Relaxed structures: Cu5Sn4 with Al on 2 of 12 Sn sites

The cell and atoms relaxed within their starting symmetry. The learned potential PET-MAD chose the sites of any additives.

The crystal (Al2Cu15Sn10), relaxed in r2SCAN:
{"group": "C2", "cell": {"a": 12.486, "b": 7.23, "c": 10.064, "beta": 90.48}, "sites": [["Al", "4c", 0.011, 0.6733, 0.2651], ["Cu", "2a", 0, 0.6823, 0], ["Cu", "4c", 0.0042, 0.9938, 0.8728], ["Cu", "4c", 0.0064, 0.0099, 0.6239], ["Cu", "4c", 0.155, 0.5399, 0.8721], ["Cu", "4c", 0.1617, 0.8484, 0.7468], ["Cu", "4c", 0.1621, 0.5244, 0.1279], ["Cu", "4c", 0.1627, 0.5353, 0.6243], ["Cu", "4c", 0.1695, 0.5162, 0.3743], ["Sn", "2a", 0, 0.3234, 0], ["Sn", "2b", 0, 0.3559, 0.5], ["Sn", "4c", 0.1525, 0.1815, 0.2499], ["Sn", "4c", 0.1638, 0.2107, 0.7504], ["Sn", "4c", 0.1674, 0.8534, 0.4779], ["Sn", "4c", 0.1807, 0.8663, 0.0184]]}
